Relaxed point defects in CdMg3Te4 (P-43m)

Each is one defect in a periodic cell, named by the atoms that it adds and removes. Nearby atoms may have rearranged, and its site needn't be the most stable one. Unless it was free, the lattice is the bulk crystal's, which may come from another functional.

Sb in place of one Te atom (Cd6Mg18SbTe23, charge +1), relaxed in r2SCAN+rVV10:
48
Lattice="6.458 -6.458 6.458 6.458 -6.458 -6.458 6.458 12.916 0" pbc="T T T"
Te 8.161 1.569 -4.737
Te 11.232 4.809 -4.742
Sb 8.272 -4.357 -4.372
Mg 5.891 -3.384 -3.381
Mg 9.811 -0.145 -3.319
Mg 12.873 3.176 -3.185
Mg 9.583 6.458 -3.221
Mg 9.7 -6.377 -3.068
Te 8.267 -2.269 -2.255
Te 4.77 1.676 -1.662
Te 8.074 4.769 -1.674
Te 14.468 4.844 -1.654
Te 11.253 -11.153 -1.643
Te 11.534 -4.909 -1.598
Te 14.642 -1.619 -1.587
Te 11.248 1.547 -1.628
Te 11.077 8.038 -1.514
Mg 9.78 -3.378 -0.132
Mg 9.719 3.243 -0.051
Cd 6.577 6.534 -0.077
Mg 16.146 -3.291 0.041
Cd 12.927 -0.032 0.001
Mg 16.024 3.283 -0.01
Cd 12.88 6.459 0.005
Cd 13.062 -6.546 0.083
Mg 3.316 3.352 0.082
Mg 9.609 9.759 0.065
Cd 6.116 0.343 0.329
Te 11.105 -7.965 1.569
Te 8.042 -4.747 1.56
Te 11.256 -1.704 1.552
Te 8.202 1.605 1.615
Te 14.511 1.654 1.638
Te 5.089 4.849 1.586
Te 11.258 4.834 1.646
Te 4.76 -1.61 1.712
Te 8.088 8.133 1.676
Mg 9.573 -6.352 3.207
Mg 12.913 -3.251 3.176
Mg 6.516 -3.161 3.23
Mg 9.772 -0.051 3.218
Mg 12.905 3.263 3.236
Mg 9.694 6.495 3.23
Mg 6.602 3.23 3.256
Te 8.177 -1.643 4.82
Te 11.3 1.646 4.815
Te 8.064 -8.003 4.862
Cd 12.56 6.285 6.274

Sb in place of one Te atom (Cd6Mg18SbTe23, charge +3), loosely relaxed in r2SCAN+rVV10:
48
Lattice="6.458 -6.458 6.458 6.458 -6.458 -6.458 6.458 12.916 0" pbc="T T T"
Te 8.28 1.517 -4.753
Te 11.217 4.828 -4.786
Te 11.034 -2.13 -4.67
Sb 8.684 -3.685 -3.99
Mg 6.581 3.145 -3.338
Mg 12.888 3.254 -3.243
Mg 9.621 6.495 -3.247
Mg 9.775 -0.051 -3.115
Mg 9.802 -6.241 -2.98
Mg 5.938 -2.853 -3.028
Te 4.924 1.435 -1.855
Te 8.051 -7.994 -1.739
Te 8.256 -1.976 -1.655
Te 14.588 -1.668 -1.651
Te 17.639 1.71 -1.711
Te 8.101 4.742 -1.659
Te 11.367 1.584 -1.624
Te 11.208 8.085 -1.601
Te 11.594 -4.935 -1.39
Mg 3.703 3.547 -0.71
Cd 6.721 6.74 -0.367
Mg 9.782 3.219 -0.054
Mg 15.984 3.237 -0.087
Mg 16.136 -3.251 0.019
Cd 12.964 -0.071 0.004
Cd 12.895 6.432 -0.024
Mg 9.603 9.658 0.054
Cd 13.117 -6.631 0.23
Mg 9.896 -3.441 0.162
Cd 6.183 0.171 0.263
Te 11.064 -8.02 1.521
Te 8.175 1.577 1.519
Te 7.978 -4.783 1.604
Te 14.519 1.628 1.605
Te 11.271 4.827 1.61
Te 11.352 -1.678 1.678
Te 4.629 -1.562 1.7
Te 8.015 8.055 1.664
Mg 9.463 -6.462 3.155
Mg 6.372 -3.193 3.155
Mg 9.675 -0.063 3.155
Mg 12.87 3.194 3.158
Mg 9.663 6.423 3.181
Mg 6.635 3.017 3.334
Te 8.04 -1.652 4.739
Te 11.191 1.624 4.764
Te 14.505 4.765 4.819
Cd 12.456 6.125 6.052

Sb in place of one Te atom (Cd6Mg18SbTe23, charge +2, atomic moments summing to 0.4 μB), loosely relaxed in r2SCAN+rVV10:
48
Lattice="6.458 -6.458 6.458 6.458 -6.458 -6.458 6.458 12.916 0" pbc="T T T"
Te 11.254 4.813 -4.795
Te 8.174 1.581 -4.741
Te 10.844 -2.139 -4.589
Sb 8.753 -4.126 -4.339
Mg 9.682 6.504 -3.251
Mg 12.926 3.241 -3.229
Mg 9.922 -6.424 -3.085
Mg 12.954 -3.38 -3.098
Mg 6.358 -3.004 -3.139
Mg 9.639 -0.025 -3.069
Te 8.1 -8.024 -1.718
Te 4.844 -4.807 -1.67
Te 14.554 -1.65 -1.651
Te 4.876 1.513 -1.718
Te 17.66 1.689 -1.684
Te 8.135 4.757 -1.688
Te 8.11 11.226 -1.654
Te 11.333 1.611 -1.641
Te 8.083 -1.631 -1.451
Te 11.416 -4.868 -1.38
Mg 3.308 3.348 -0.526
Cd 6.754 6.753 -0.409
Cd 6.466 -6.454 -0.046
Mg 16.09 -3.236 0.043
Cd 12.932 -0.038 -0.001
Mg 9.747 3.218 -0.009
Mg 16.036 3.244 -0.032
Mg 9.687 9.641 0.011
Mg 9.719 -3.263 0.106
Cd 6.416 0.009 0.12
Cd 13.009 -6.551 0.191
Te 11.188 -8.121 1.609
Te 8.052 -4.842 1.638
Te 4.76 -1.65 1.633
Te 14.524 1.624 1.62
Te 8.094 1.684 1.603
Te 11.296 4.847 1.597
Te 8.057 8.064 1.635
Te 11.308 -1.63 1.667
Mg 9.673 0.02 3.143
Mg 9.625 -6.474 3.179
Mg 12.922 -3.27 3.186
Mg 6.417 -3.247 3.157
Mg 12.887 3.224 3.168
Mg 9.67 6.417 3.184
Te 7.981 -1.547 4.696
Te 11.198 1.671 4.79
Cd 12.518 6.106 6.051

Sb in place of one Te atom (Cd12Mg36SbTe47, charge -1), relaxed in r2SCAN+rVV10:
96
Lattice="6.458 12.916 6.458 6.458 6.458 -12.916 -6.458 12.916 -6.458" pbc="T T T"
Mg 3.195 19.388 -16.174
Mg -0.003 16.171 -16.15
Te 1.646 17.716 -14.527
Mg 3.261 9.684 -12.919
Cd 0.004 12.925 -12.912
Cd 6.465 12.894 -12.907
Mg 3.238 16.14 -12.906
Mg -3.223 16.151 -12.909
Cd 0.004 19.381 -12.943
Mg 3.231 22.601 -12.936
Te 4.809 11.298 -11.265
Te 1.643 14.552 -11.275
Te 4.835 17.739 -11.272
Te -1.624 17.752 -11.285
Te 1.639 21.011 -11.284
Te 4.827 24.195 -11.284
Mg 3.262 6.449 -9.692
Mg 0.008 9.692 -9.68
Mg 6.485 9.652 -9.717
Mg -3.233 12.906 -9.659
Mg 3.23 12.92 -9.678
Mg 6.469 16.146 -9.679
Mg 0.009 16.152 -9.694
Mg 3.233 19.377 -9.689
Mg 0.008 22.609 -9.691
Mg 6.467 22.61 -9.683
Mg 3.24 25.835 -9.687
Te 4.802 8.108 -8.075
Te 1.63 11.294 -8.08
Te 8.082 11.298 -8.075
Te -1.617 14.565 -8.119
Te 4.823 14.563 -8.082
Te 1.641 17.749 -8.092
Te 8.099 17.74 -8.085
Te 4.827 21.013 -8.091
Te 1.639 24.205 -8.089
Te 8.098 24.201 -8.083
Te 4.826 27.473 -8.092
Cd 0.004 6.468 -6.455
Mg -3.234 9.714 -6.461
Mg 3.226 9.695 -6.451
Cd -0.032 12.923 -6.453
Mg 3.226 16.15 -6.45
Mg 3.238 22.612 -6.453
Cd 6.474 12.931 -6.448
Mg -3.259 16.113 -6.442
Mg 9.707 16.156 -6.442
Cd 0.009 19.388 -6.445
Cd 6.473 19.386 -6.449
Cd -6.32 13.055 -6.322
Te 1.641 8.1 -4.818
Te -1.615 11.26 -4.809
Te 4.826 11.292 -4.818
Sb -4.752 14.614 -4.76
Te 1.631 14.553 -4.821
Te 8.1 14.566 -4.806
Te 4.828 17.748 -4.819
Te 11.295 17.747 -4.843
Te -1.619 17.756 -4.839
Te 1.651 21.022 -4.818
Te 8.107 21.016 -4.814
Te 4.83 24.203 -4.819
Mg -0.005 3.227 -3.202
Mg -3.224 6.461 -3.224
Mg 3.235 6.466 -3.232
Mg 0.009 9.683 -3.22
Mg 3.226 12.919 -3.226
Mg -0.024 16.142 -3.231
Mg 6.466 16.156 -3.219
Mg -3.225 19.353 -3.227
Mg 3.228 19.377 -3.22
Mg 0.017 22.614 -3.211
Te 1.647 4.844 -1.654
Te -1.626 8.089 -1.626
Te 4.833 8.105 -1.638
Te 1.644 11.281 -1.623
Te -1.622 14.535 -1.621
Te 4.825 14.557 -1.633
Te 1.629 17.736 -1.635
Te 8.099 17.749 -1.629
Te -1.638 21.01 -1.64
Te 4.822 21.015 -1.633
Te 1.617 24.204 -1.624
Mg 3.237 9.688 0.01
Cd 0.011 12.933 0.011
Cd 6.465 12.928 0.013
Mg 3.23 16.153 0.005
Cd 0.004 19.387 0.003
Te 1.642 8.091 1.642
Te 4.831 11.283 1.64
Te 8.101 14.558 1.646
Te 4.83 17.743 1.636
Te 1.642 21.015 1.642
Te 1.652 14.555 1.651
Mg 3.25 12.928 3.25
Te 4.834 14.535 4.833

Sb in place of one Te atom (Cd12Mg36SbTe47, atomic moments summing to 0.5 μB), loosely relaxed in r2SCAN+rVV10:
96
Lattice="6.458 12.916 6.458 6.458 6.458 -12.916 -6.458 12.916 -6.458" pbc="T T T"
Te 1.648 17.743 -14.584
Te 4.816 27.478 -14.533
Cd 0.011 19.382 -12.958
Mg 3.217 22.58 -12.967
Mg 3.231 16.157 -12.931
Cd 6.451 25.823 -12.913
Cd 6.406 6.445 -12.709
Te 4.75 11.356 -11.355
Te 1.615 14.582 -11.292
Te 4.825 17.748 -11.294
Te -1.621 17.753 -11.309
Te 1.634 21.008 -11.3
Te 8.095 21.003 -11.273
Te 4.8 24.173 -11.31
Te 8.09 27.455 -11.273
Mg 6.366 9.743 -9.824
Mg 9.682 12.933 -9.672
Mg 3.206 12.953 -9.7
Mg -0.006 16.17 -9.687
Mg 6.457 16.159 -9.697
Mg 3.229 19.381 -9.701
Mg 9.695 19.378 -9.666
Mg 0.01 22.604 -9.698
Mg 6.44 22.595 -9.703
Mg 3.224 25.811 -9.695
Mg 9.685 25.818 -9.681
Mg 6.453 29.028 -9.66
Mg -3.248 12.927 -9.632
Te 8.065 11.245 -8.157
Te 4.834 8.105 -8.139
Te 1.65 11.284 -8.116
Te -1.639 14.585 -8.067
Te 4.826 14.556 -8.11
Te 8.086 17.739 -8.087
Te 1.644 17.752 -8.091
Te 4.809 21.015 -8.09
Te 1.632 24.194 -8.086
Te 8.061 24.193 -8.105
Te 4.802 27.443 -8.08
Te 11.293 20.979 -8.042
Mg 3.241 9.685 -6.478
Cd 0.026 12.932 -6.48
Cd 6.458 12.889 -6.495
Mg 3.239 16.148 -6.465
Mg 9.65 16.123 -6.452
Cd 0.046 19.43 -6.458
Cd 6.446 19.375 -6.458
Mg 9.657 22.592 -6.483
Mg 3.222 3.22 -6.444
Mg -3.138 16.257 -6.383
Mg 3.238 22.622 -6.444
Cd 6.446 25.824 -6.441
Te -1.556 11.211 -4.882
Te 1.668 8.072 -4.838
Te 4.828 11.274 -4.836
Te 8.071 14.513 -4.83
Sb -4.762 14.563 -4.827
Te 1.655 14.553 -4.827
Te 4.822 17.734 -4.82
Te 11.203 17.667 -4.756
Te -1.545 17.822 -4.77
Te 8.08 21.011 -4.817
Te 1.659 21.051 -4.785
Te 4.806 24.215 -4.784
Mg -3.16 12.827 -3.331
Mg 0.01 3.207 -3.174
Mg 3.254 6.454 -3.231
Mg 0.045 9.663 -3.236
Mg 3.243 12.909 -3.235
Mg 0.027 16.134 -3.213
Mg 6.451 16.127 -3.232
Mg 3.228 19.362 -3.223
Mg 9.647 19.368 -3.202
Mg 0.002 22.632 -3.188
Mg 6.448 22.604 -3.222
Te -1.636 8.109 -1.66
Te -1.642 14.522 -1.679
Te 1.664 4.829 -1.62
Te 4.831 8.107 -1.638
Te 1.648 11.28 -1.639
Te 4.822 14.543 -1.627
Te 1.65 17.726 -1.611
Te 8.067 17.719 -1.615
Te 4.822 20.992 -1.636
Te 1.604 24.237 -1.555
Cd 0.019 6.49 -0.026
Mg 3.242 9.699 0.007
Cd 0.001 12.928 -0.018
Cd 6.465 12.919 0.016
Mg 3.244 16.135 0.023
Cd 6.445 19.361 0.023
Mg 3.218 22.581 -0.01
Te 1.643 8.106 1.638
Te 4.829 11.287 1.65
Te 8.095 14.55 1.659
Te 4.837 17.714 1.676
